Relaxed surfaces of PdBa2 (I41/amd)

Miller indices refer to the conventional cell with roughly a = 6.3 Å, c = 13.2 Å. A slab's termination, or an adsorbate's site, needn't be the most stable one. Unless it was free, the lattice is the bulk crystal's, which may come from another functional.

A (101) slab (12 Ba and 6 Pd atoms), relaxed in PBEsol:
18
Lattice="6.2592 0 0 -3.1296 7.2374 0 0 0 31.1796" pbc="T T F"
Ba 3.13 1.819 7.982
Pd 3.13 4.446 9.326
Ba 0 4.701 9.294
Ba 0 0.056 10.602
Pd 3.13 0.254 10.579
Ba 3.13 3.019 12.006
Ba 0 6.277 13.539
Pd 3.13 1.816 14.898
Ba 0 1.976 14.963
Ba 3.13 4.614 16.217
Pd 0 4.775 16.282
Ba 3.13 0.313 17.64
Ba 0 3.571 19.174
Pd 0 6.336 20.6
Ba 3.13 6.534 20.578
Ba 3.13 1.89 21.885
Pd 0 2.144 21.854
Ba 0 4.772 23.197

A (100) slab (20 Ba and 10 Pd atoms), relaxed in PBEsol:
30
Lattice="6.2592 0 0 0 13.0516 0 0 0 28.3184" pbc="T T F"
Ba 3.13 0.187 7.805
Ba 0 3.076 7.805
Pd 0 0.007 8.025
Pd 3.13 3.256 8.025
Ba 3.13 6.292 7.959
Ba 0 10.022 7.959
Ba 3.13 3.407 11.036
Pd 3.13 6.512 10.994
Ba 0 6.691 11.045
Ba 3.13 9.623 11.045
Pd 0 9.803 10.994
Ba 0 12.908 11.036
Pd 0 -0.001 14.159
Ba 3.13 0.16 14.159
Ba 0 3.103 14.159
Pd 3.13 3.264 14.159
Ba 3.13 6.357 14.159
Ba 0 9.957 14.159
Ba 3.13 3.407 17.283
Pd 3.13 6.512 17.324
Ba 0 6.691 17.273
Ba 3.13 9.623 17.273
Pd 0 9.803 17.324
Ba 0 12.908 17.283
Pd 0 0.007 20.294
Pd 3.13 3.256 20.294
Ba 3.13 6.292 20.359
Ba 0 10.022 20.359
Ba 3.13 0.187 20.513
Ba 0 3.076 20.513

A (001) slab (8 Ba and 4 Pd atoms), relaxed in PBEsol:
12
Lattice="6.2592 0 0 0 6.2592 0 0 0 25.9142" pbc="T T F"
Ba 0 0 7.961
Pd 0 3.13 8.173
Ba 3.13 3.13 8.232
Ba 0 3.13 11.179
Pd 3.13 3.13 11.313
Ba 3.13 0 11.502
Ba 3.13 3.13 14.412
Pd 3.13 0 14.601
Ba 0 0 14.735
Pd 0 0 17.741
Ba 3.13 0 17.682
Ba 0 3.13 17.953

A (102) slab (20 Ba and 10 Pd atoms), relaxed in PBEsol:
30
Lattice="6.2592 0 0 0 18.0847 0 0 0 27.0931" pbc="T T F"
Ba 3.13 0.15 8.03
Ba 3.13 4.64 8.12
Pd 0 18.051 8.19
Pd 3.13 2.368 10.126
Ba 0 15.893 10.1
Ba 0 2.198 10.181
Pd 3.13 6.721 10.216
Ba 0 6.965 10.271
Ba 0 11.49 10.288
Ba 3.13 4.558 12.323
Ba 3.13 9.038 12.283
Pd 0 9.255 12.32
Pd 0 13.726 12.306
Ba 3.13 13.903 12.538
Ba 3.13 0.323 12.598
Ba 0 11.451 14.495
Ba 0 15.955 14.555
Pd 3.13 2.519 14.773
Ba 0 2.736 14.81
Ba 0 7.216 14.77
Pd 3.13 16.133 14.787
Ba 3.13 0.284 16.805
Ba 3.13 4.809 16.822
Pd 0 5.053 16.877
Ba 3.13 9.576 16.912
Pd 0 9.406 16.967
Ba 3.13 13.965 16.993
Pd 3.13 11.807 18.903
Ba 0 7.134 18.973
Ba 0 11.624 19.063
